Relaxed surfaces of V5N3Ga3Cr (P3m1)

Miller indices refer to the conventional cell with roughly a = 2.9 Å, c = 19.3 Å. A slab's termination, or an adsorbate's site, needn't be the most stable one. Unless it was free, the lattice is the bulk crystal's, which may come from another functional.

A (10-10) slab (6 Cr, 18 Ga, 18 N and 30 V atoms, net moment 1.1 μB), relaxed in r2SCAN with the first 40 atoms held:
72
Lattice="2.9312 0 0 0 19.5893 0 0 0 32.0776" pbc="T T F"
Ga 0 6.246 12.257
V 0 10.678 12.305
Ga 0 15.129 12.356
V 0 19.492 12.386
Cr 1.466 4.134 13.086
V 1.466 8.353 13.116
N 1.466 11.879 13.155
N 1.466 18.365 13.189
N 0 9.458 13.939
Ga 0 2.001 13.977
V 0 12.988 13.978
V 0 17.24 14.001
Ga 1.466 6.232 14.745
V 1.466 10.664 14.793
Ga 1.466 15.115 14.844
V 1.466 19.478 14.875
Cr 0 4.12 15.575
V 0 8.339 15.604
N 0 11.864 15.643
N 0 18.351 15.677
N 1.466 9.443 16.427
Ga 1.466 1.987 16.465
V 1.466 12.973 16.466
V 1.466 17.226 16.49
Ga 0 6.218 17.233
V 0 10.649 17.281
Ga 0 15.101 17.333
V 0 19.464 17.363
Cr 1.466 4.106 18.063
V 1.466 8.325 18.092
N 1.466 11.85 18.131
N 1.466 18.337 18.165
N 0 9.429 18.916
Ga 0 1.972 18.954
V 0 12.959 18.955
V 0 17.212 18.978
Ga 1.466 6.203 19.721
V 1.466 10.635 19.77
Ga 1.466 15.087 19.821
V 1.466 19.45 19.851
Ga 0 6.234 7.557
Cr 1.466 4.055 8.322
V 1.466 8.386 8.393
Ga 0 1.852 8.872
N 0 9.566 8.953
Ga 1.466 6.25 9.906
V 1.466 10.666 9.928
V 1.466 19.458 10.044
N 0 11.955 10.558
N 0 18.259 10.646
Cr 0 4.117 10.652
V 0 8.364 10.671
Ga 1.466 2.016 11.442
N 1.466 9.487 11.454
V 1.466 12.875 11.506
V 1.466 17.295 11.571
Cr 0 4.062 20.485
V 0 8.436 20.562
N 0 11.821 20.626
N 0 18.346 20.658
V 1.466 12.96 21.418
N 1.466 9.345 21.513
V 1.466 17.218 21.462
Ga 1.466 2.002 21.63
V 0 10.622 22.139
Ga 0 15.065 22.229
V 0 19.372 22.319
N 1.466 11.711 23.125
N 1.466 18.374 23.218
V 0 12.894 23.691
V 0 17.153 23.773
Ga 1.466 15.013 24.611

A (01-11) slab (10 Cr, 30 Ga, 30 N and 50 V atoms), relaxed in r2SCAN with the first 52 atoms held:
120
Lattice="5.7757 0 0 -1.3912 19.7585 0 0 0 28.3982" pbc="T T F"
V 1.376 9.57 11.693
V 4.264 9.57 11.693
N -0.044 1.835 11.869
N 2.844 1.835 11.869
Ga 1.399 5.159 12.288
Ga 4.286 5.159 12.288
N -0.098 10.879 12.361
N 2.79 10.879 12.361
Cr 1.338 16.272 12.503
Cr 4.226 16.272 12.503
V -0.081 7.381 12.831
V 2.806 7.381 12.831
V 1.403 0.833 12.861
V 4.291 0.833 12.861
V 1.342 12.09 13.057
V 4.23 12.09 13.057
V -0.082 3.165 13.387
V 2.806 3.165 13.387
N 1.359 8.596 13.527
N 4.247 8.596 13.527
Ga -0.131 14.293 13.606
Ga 2.757 14.293 13.606
Ga 1.372 18.608 13.931
Ga 4.26 18.608 13.931
V -0.111 9.9 14.197
V 2.776 9.9 14.197
N 1.356 2.165 14.373
N 4.244 2.165 14.373
Ga -0.089 5.489 14.792
Ga 2.799 5.489 14.792
N 1.303 11.21 14.865
N 4.191 11.21 14.865
Cr -0.149 16.603 15.006
Cr 2.738 16.603 15.006
V 1.319 7.711 15.335
V 4.207 7.711 15.335
V 2.803 1.163 15.365
V 5.691 1.163 15.365
V -0.145 12.42 15.561
V 2.743 12.42 15.561
V 1.318 3.495 15.891
V 4.206 3.495 15.891
N -0.129 8.926 16.031
N 2.759 8.926 16.031
Ga 1.269 14.623 16.11
Ga 4.157 14.623 16.11
Ga -0.115 18.938 16.435
Ga 2.772 18.938 16.435
V 1.289 10.23 16.701
V 4.177 10.23 16.701
N -0.131 2.495 16.877
N 2.756 2.495 16.877
Ga 1.35 4.573 7.43
Ga 4.237 4.573 7.43
V -0.138 6.742 8.119
V 2.75 6.742 8.119
N 1.324 7.981 8.483
N 4.212 7.981 8.483
V -0.062 2.646 8.618
V 2.826 2.646 8.618
Ga 1.471 17.943 9.091
Ga 4.359 17.943 9.091
N 1.383 1.539 9.292
N 4.271 1.539 9.292
V -0.086 9.169 9.341
V 2.802 9.169 9.341
N 1.383 10.543 9.755
N 4.271 10.543 9.755
Ga -0.063 4.846 9.885
Ga 2.825 4.846 9.885
Cr 0.056 15.915 10.116
Cr 2.944 15.915 10.116
V 2.83 0.617 10.278
V 5.717 0.617 10.278
V 1.416 7.025 10.374
V 4.304 7.025 10.374
V -0.055 11.585 10.572
V 2.833 11.585 10.572
V 1.388 2.833 10.942
V 4.276 2.833 10.942
Ga 1.43 13.825 10.926
Ga 4.318 13.825 10.926
N -0.067 8.257 11.025
N 2.82 8.257 11.025
Ga -0.03 18.351 11.397
Ga 2.858 18.351 11.397
Ga 1.286 5.887 17.447
Ga 4.174 5.887 17.447
N -0.161 11.52 17.389
N 2.727 11.52 17.389
Cr 1.248 16.937 17.476
Cr 4.135 16.937 17.476
V 1.349 1.469 17.826
V 4.236 1.469 17.826
V -0.175 8.178 17.817
V 2.713 8.178 17.817
V 1.288 12.746 18.002
V 4.176 12.746 18.002
V -0.193 3.802 18.356
V 2.695 3.802 18.356
Ga -0.212 14.946 18.54
Ga 2.675 14.946 18.54
N 1.229 9.225 18.635
N 4.116 9.225 18.635
Ga 1.153 19.219 19.04
Ga 4.041 19.219 19.04
V -0.292 10.596 19.118
V 2.596 10.596 19.118
N 1.239 2.908 19.405
N 4.127 2.908 19.405
N 1.169 11.812 19.936
N 4.057 11.812 19.936
Cr -0.327 17.205 19.999
Cr 2.561 17.205 19.999
V 2.653 1.788 20.067
V 5.541 1.788 20.067
V -0.275 13.027 20.3
V 2.612 13.027 20.3
Ga 1.136 15.172 21.001
Ga 4.024 15.172 21.001

A (10-11) slab (10 Cr, 30 Ga, 30 N and 50 V atoms), relaxed in r2SCAN with the first 62 atoms held:
120
Lattice="5.7757 0 0 1.584 19.7439 0 0 0 29.5918" pbc="T T F"
V 2.776 7.749 11.746
V 5.664 7.749 11.746
Cr 1.338 14.342 11.723
Cr 4.226 14.342 11.723
V 1.318 1.123 11.759
V 4.206 1.123 11.759
V 1.319 5.342 12.292
V 4.207 5.342 12.292
Ga 2.757 12.147 12.289
Ga 5.645 12.147 12.289
N 4.34 19.649 12.46
N 7.228 19.649 12.46
N 1.303 8.846 12.724
N 4.191 8.846 12.724
V 2.9 18.429 13.165
V 5.788 18.429 13.165
N 2.759 6.341 13.272
N 5.647 6.341 13.272
Ga 1.311 3.014 13.708
Ga 4.199 3.014 13.708
V 2.743 9.84 13.704
V 5.631 9.84 13.704
Ga 1.372 16.239 13.697
Ga 4.26 16.239 13.697
Cr 2.738 14.026 14.229
Cr 5.626 14.026 14.229
V 2.718 0.807 14.265
V 5.606 0.807 14.265
V 1.289 7.433 14.252
V 4.177 7.433 14.252
V 2.719 5.026 14.797
V 5.607 5.026 14.797
Ga 1.269 11.831 14.794
Ga 4.157 11.831 14.794
N 2.853 19.334 14.966
N 5.741 19.334 14.966
N 2.703 8.53 15.229
N 5.591 8.53 15.229
V 4.3 18.113 15.671
V 7.188 18.113 15.671
N 1.271 6.025 15.778
N 4.159 6.025 15.778
Ga 2.712 2.699 16.214
Ga 5.599 2.699 16.214
V 1.255 9.524 16.21
V 4.143 9.524 16.21
Ga 2.772 15.923 16.202
Ga 5.66 15.923 16.202
Cr 1.251 13.711 16.735
Cr 4.139 13.711 16.735
V 1.231 0.491 16.771
V 4.119 0.491 16.771
V 2.689 7.117 16.758
V 5.577 7.117 16.758
V 1.232 4.711 17.303
V 4.119 4.711 17.303
Ga 2.669 11.516 17.3
Ga 5.557 11.516 17.3
N 4.253 19.018 17.472
N 7.141 19.018 17.472
N 1.215 8.214 17.735
N 4.103 8.214 17.735
V 1.464 6.017 7.639
V 4.352 6.017 7.639
N 2.847 7.111 8.296
N 5.735 7.111 8.296
Ga 1.326 3.546 8.72
Ga 4.214 3.546 8.72
V 1.403 8.064 9.44
V 4.291 8.064 9.44
V 2.8 1.407 9.48
V 5.688 1.407 9.48
V 2.707 5.589 9.813
V 5.594 5.589 9.813
N 1.338 0.162 9.886
N 4.226 0.162 9.886
N 2.819 9.267 10.178
N 5.707 9.267 10.178
V 4.352 18.789 10.69
V 7.24 18.789 10.69
N 1.308 6.649 10.769
N 4.195 6.649 10.769
Ga 2.843 16.53 11
Ga 5.731 16.53 11
Ga 2.783 3.338 11.231
Ga 5.67 3.338 11.231
V 1.336 10.059 11.241
V 4.224 10.059 11.241
V 2.829 17.811 18.142
V 5.717 17.811 18.142
N 2.632 5.684 18.318
N 5.52 5.684 18.318
Ga 1.181 2.342 18.73
Ga 4.069 2.342 18.73
V 2.666 9.218 18.651
V 5.554 9.218 18.651
Ga 1.297 15.595 18.752
Ga 4.185 15.595 18.752
V 1.144 6.852 19.145
V 4.032 6.852 19.145
V 2.639 0.103 19.229
V 5.527 0.103 19.229
Cr 2.676 13.413 19.203
Cr 5.564 13.413 19.203
Ga 1.194 11.219 19.718
Ga 4.082 11.219 19.718
N 2.75 18.772 20.03
N 5.637 18.772 20.029
N 2.6 7.826 20.261
N 5.488 7.826 20.261
V 4.176 17.513 20.468
V 7.064 17.513 20.468
V 1.156 8.91 20.928
V 4.043 8.91 20.928
Ga 2.64 15.416 21.393
Ga 5.528 15.416 21.393
Cr 1.102 13.136 21.636
Cr 3.99 13.136 21.636
Ga 2.575 10.89 22.114
Ga 5.463 10.89 22.114

A (01-12) slab (6 Cr, 18 Ga, 18 N and 30 V atoms, net moment 3.3 μB), relaxed in r2SCAN with the first 37 atoms held:
72
Lattice="2.9312 0 0 0 20.184 0 0 0 30.4449" pbc="T T F"
N 1.466 14.554 11.592
Ga 0 8.874 12.11
V 0 15.832 12.116
N 0 1.265 12.44
Ga 1.466 4.584 12.409
V 1.466 11.128 12.423
Ga 1.466 18.107 12.431
N 0 12.401 12.949
Cr 1.466 7.032 13.435
V 1.466 0.375 13.505
V 1.466 13.781 13.479
V 0 2.759 13.8
N 0 15.154 14.007
Ga 1.466 9.474 14.525
V 1.466 16.432 14.531
Ga 0 5.184 14.824
V 0 11.728 14.838
Ga 0 18.707 14.846
N 1.466 1.864 14.855
N 1.466 13.001 15.364
Cr 0 7.632 15.85
V 0 0.974 15.92
V 0 14.38 15.894
V 1.466 3.359 16.215
N 1.466 15.754 16.421
Ga 0 10.074 16.94
V 0 17.031 16.946
Ga 1.466 5.784 17.239
N 0 2.464 17.27
V 1.466 12.328 17.253
Ga 1.466 19.307 17.261
N 0 13.601 17.779
V 1.466 1.574 18.335
Cr 1.466 8.232 18.265
V 1.466 14.98 18.309
V 0 3.958 18.63
N 0 16.353 18.836
Ga 0 7.804 7.491
V 1.466 10.054 7.836
N 0 11.332 8.087
Cr 1.466 5.889 8.731
V 1.466 12.625 8.762
N 0 14.035 9.033
V 0 1.583 9.111
V 1.466 15.131 9.741
Ga 1.466 8.327 9.807
Ga 0 3.985 9.874
N 1.466 0.595 9.965
Ga 0 17.47 9.985
V 0 10.572 10.055
N 1.466 11.864 10.529
V 0 13.258 11.034
V 0 19.991 11.04
Cr 0 6.429 11.079
V 1.466 2.141 11.387
V 1.466 17.655 19.336
Ga 1.466 10.837 19.461
V 0 13.102 19.629
N 1.466 3.081 19.7
Ga 0 6.292 19.679
Ga 0 19.923 19.656
N 1.466 14.204 20.332
Cr 0 8.877 20.42
V 0 15.586 20.593
V 0 2.151 20.745
V 1.466 4.475 21.104
N 1.466 16.863 21.3
V 0 18.137 21.572
Ga 1.466 7.098 21.783
Ga 1.466 0.168 22.065
N 0 3.694 22.173
V 1.466 2.655 22.98
